Relaxed structures: Pbcm PbO(100) on Fm-3m Li2O(111)

2 cells of PbO(100) on 6 of Li2O(111), with [010] along [1-21]; the film is strained by +2.5% and +1.6% in the plane and −0.6% along its normal. The learned potential PET-MAD placed the film on the substrate, for up to three pairs of terminations. DFT then relaxed up to 6 Å on each side of the interface, with the rest of the substrate held and the rest of the film rigid, and the same atoms of each slab alone.

The interface (84 Li, 74 O and 32 Pb atoms), relaxed in r2SCAN+rVV10:
190
Lattice="0 5.5906 0 -9.6832 0 0 0 0 53.76" pbc="T T F"
Li -9.681 1.861 6.807
Li -6.454 1.861 6.807
Li -3.226 1.861 6.807
Li -8.067 4.657 6.807
Li -4.84 4.657 6.807
Li -1.612 4.657 6.807
O -8.067 2.794 7.434
O -4.839 2.794 7.434
O -1.611 2.794 7.434
O -9.681 5.589 7.434
O -6.453 5.589 7.434
O -3.225 5.589 7.434
Li -8.065 0.932 8.093
Li -4.837 0.932 8.093
Li -1.61 0.932 8.093
Li -9.679 3.727 8.093
Li -6.451 3.727 8.093
Li -3.223 3.727 8.093
Li -8.069 2.793 9.404
Li -4.841 2.793 9.404
Li -1.614 2.793 9.404
Li -6.455 5.588 9.404
Li -3.227 5.588 9.404
Li 0 5.588 9.404
O -8.065 0.931 10.062
O -4.837 0.931 10.062
O -1.609 0.931 10.062
O -9.678 3.726 10.062
O -6.451 3.726 10.062
O -3.223 3.726 10.062
Li -9.682 1.862 10.708
Li -6.454 1.862 10.708
Li -3.227 1.862 10.708
Li -8.068 4.657 10.708
Li -4.84 4.657 10.708
Li -1.613 4.657 10.708
Li -8.069 0.932 12.013
Li -4.842 0.932 12.013
Li -1.614 0.932 12.013
Li -6.455 3.727 12.013
Li -3.228 3.727 12.013
Li 0 3.727 12.013
O -6.455 1.864 12.672
O -3.228 1.864 12.672
O 0 1.864 12.672
O -8.069 4.659 12.672
O -4.842 4.659 12.672
O -1.614 4.659 12.672
Li -6.455 0 13.331
Li -3.228 0 13.331
Li 0 0 13.331
Li -8.069 2.795 13.331
Li -4.842 2.795 13.331
Li -1.614 2.795 13.331
Li -6.455 1.864 14.649
Li -3.228 1.864 14.649
Li 0 1.864 14.649
Li -8.069 4.659 14.649
Li -4.842 4.659 14.649
Li -1.614 4.659 14.649
O -6.455 0 15.308
O -3.228 0 15.308
O 0 0 15.308
O -8.069 2.795 15.308
O -4.842 2.795 15.308
O -1.614 2.795 15.308
Li -8.069 0.932 15.967
Li -4.842 0.932 15.967
Li -1.614 0.932 15.967
Li -6.455 3.727 15.967
Li -3.228 3.727 15.967
Li 0 3.727 15.967
Li -6.455 0 17.284
Li -3.228 0 17.284
Li 0 0 17.284
Li -8.069 2.795 17.284
Li -4.842 2.795 17.284
Li -1.614 2.795 17.284
O -8.069 0.932 17.943
O -4.842 0.932 17.943
O -1.614 0.932 17.943
O -6.455 3.727 17.943
O -3.228 3.727 17.943
O 0 3.727 17.943
Li -6.455 1.864 18.602
Li -3.228 1.864 18.602
Li 0 1.864 18.602
Li -8.069 4.659 18.602
Li -4.842 4.659 18.602
Li -1.614 4.659 18.602
Li -8.073 0.935 19.911
Li -4.843 0.929 19.907
Li -1.61 0.934 19.91
Li -6.46 3.726 19.908
Li -3.225 3.724 19.907
Li 0 3.729 19.911
O -6.46 1.865 20.565
O -3.225 1.865 20.563
O 0 1.866 20.575
O -8.073 4.658 20.568
O -4.843 4.657 20.555
O -1.61 4.657 20.566
Li -6.464 0 21.211
Li 0 0.006 21.225
Li -8.077 2.797 21.228
Li -4.843 2.79 21.209
Li -1.607 2.796 21.225
Li -3.221 5.588 21.207
Li -6.461 1.86 22.535
Li -3.224 1.857 22.528
Li -8.08 4.665 22.546
Li -4.843 4.661 22.503
Li -1.604 4.663 22.539
Li -0.001 1.863 22.57
O -6.453 0.001 23.17
O -8.068 2.798 23.228
O -4.842 2.794 23.181
O -1.618 2.794 23.22
O -3.232 5.588 23.163
O -0.002 5.589 23.206
Li -4.838 0.909 23.775
Li -1.641 0.922 23.84
Li -6.435 3.742 23.784
Li -3.245 3.736 23.772
Li -8.05 0.926 23.852
Li -0.006 3.747 23.869
Pb -4.89 1.437 26.618
Pb -0.039 1.442 26.599
Pb -7.296 4.056 26.607
Pb -2.469 4.056 26.615
O -9.543 3.635 27.123
O -7.128 1.877 27.169
O -2.272 1.874 27.163
O -4.701 3.598 27.188
O -9.54 0.817 28.728
O -4.7 0.811 28.738
O -7.126 4.677 28.733
O -2.273 4.675 28.733
Pb -7.309 1.259 29.296
Pb -2.461 1.258 29.29
Pb -4.89 4.231 29.306
Pb -0.035 4.229 29.271
Pb -4.871 1.403 32.464
Pb -0.029 1.403 32.464
Pb -7.292 4.018 32.465
Pb -2.451 4.018 32.465
O -7.289 1.826 33.016
O -2.448 1.826 33.016
O -4.87 3.595 33.015
O -0.028 3.595 33.015
O -4.868 0.799 34.607
O -0.026 0.799 34.607
O -7.29 4.621 34.608
O -2.448 4.621 34.608
Pb -7.291 1.222 35.158
Pb -2.449 1.222 35.158
Pb -4.87 4.198 35.158
Pb -0.029 4.198 35.158
Pb -4.871 1.403 38.345
Pb -0.029 1.403 38.345
Pb -7.292 4.018 38.346
Pb -2.451 4.018 38.346
O -7.289 1.826 38.897
O -2.448 1.826 38.897
O -4.87 3.595 38.896
O -0.028 3.595 38.896
O -4.868 0.799 40.487
O -0.026 0.799 40.487
O -7.29 4.621 40.489
O -2.448 4.621 40.489
Pb -7.291 1.222 41.039
Pb -2.449 1.222 41.039
Pb -4.87 4.198 41.039
Pb -0.029 4.198 41.039
Pb -4.852 1.393 44.269
Pb -0.011 1.393 44.269
Pb -7.273 3.996 44.269
Pb -2.431 3.996 44.269
O -7.293 1.812 44.813
O -2.451 1.812 44.813
O -4.869 3.579 44.815
O -0.027 3.579 44.815
O -4.861 0.785 46.407
O -0.02 0.785 46.407
O -7.285 4.605 46.41
O -2.444 4.605 46.41
Pb -4.863 4.188 46.948
Pb -0.021 4.188 46.948
Pb -7.28 1.204 46.951
Pb -2.438 1.204 46.951

The strained slab of Pbcm PbO(100) alone (32 O and 32 Pb atoms), relaxed in r2SCAN+rVV10:
64
Lattice="0 5.5906 0 -9.6832 0 0 0 0 33.6" pbc="T T F"
Pb -4.897 1.398 6.594
Pb -0.055 1.397 6.594
Pb -7.317 4.016 6.594
Pb -2.474 4.016 6.594
O -7.109 1.842 7.159
O -2.268 1.841 7.16
O -9.53 3.572 7.16
O -4.689 3.574 7.158
O -9.539 0.778 8.719
O -4.697 0.781 8.719
O -7.119 4.639 8.72
O -2.276 4.64 8.719
Pb -7.314 1.221 9.287
Pb -2.471 1.221 9.288
Pb -4.894 4.197 9.284
Pb -0.052 4.195 9.285
Pb -9.67 1.396 12.52
Pb -4.829 1.396 12.52
Pb -7.25 4.012 12.521
Pb -2.408 4.012 12.521
O -7.247 1.82 13.072
O -2.405 1.82 13.072
O -9.669 3.589 13.071
O -4.827 3.589 13.071
O -9.667 0.792 14.662
O -4.825 0.792 14.662
O -7.247 4.614 14.663
O -2.405 4.614 14.663
Pb -7.248 1.216 15.214
Pb -2.407 1.216 15.214
Pb -9.67 4.191 15.213
Pb -4.828 4.191 15.213
Pb -9.67 1.396 18.401
Pb -4.829 1.396 18.401
Pb -7.25 4.012 18.402
Pb -2.408 4.012 18.402
O -7.247 1.82 18.952
O -2.405 1.82 18.952
O -9.669 3.589 18.952
O -4.827 3.589 18.952
O -9.667 0.792 20.543
O -4.825 0.792 20.543
O -7.247 4.614 20.544
O -2.405 4.614 20.544
Pb -7.248 1.216 21.095
Pb -2.407 1.216 21.095
Pb -9.67 4.191 21.094
Pb -4.828 4.191 21.094
Pb -9.651 1.387 24.325
Pb -4.81 1.387 24.325
Pb -7.23 3.989 24.324
Pb -2.389 3.989 24.324
O -7.25 1.806 24.869
O -2.409 1.806 24.869
O -9.668 3.573 24.871
O -4.827 3.573 24.871
O -9.661 0.779 26.462
O -4.819 0.779 26.462
O -7.243 4.599 26.465
O -2.401 4.599 26.465
Pb -7.238 1.197 27.006
Pb -2.396 1.197 27.006
Pb -9.662 4.181 27.004
Pb -4.82 4.181 27.004
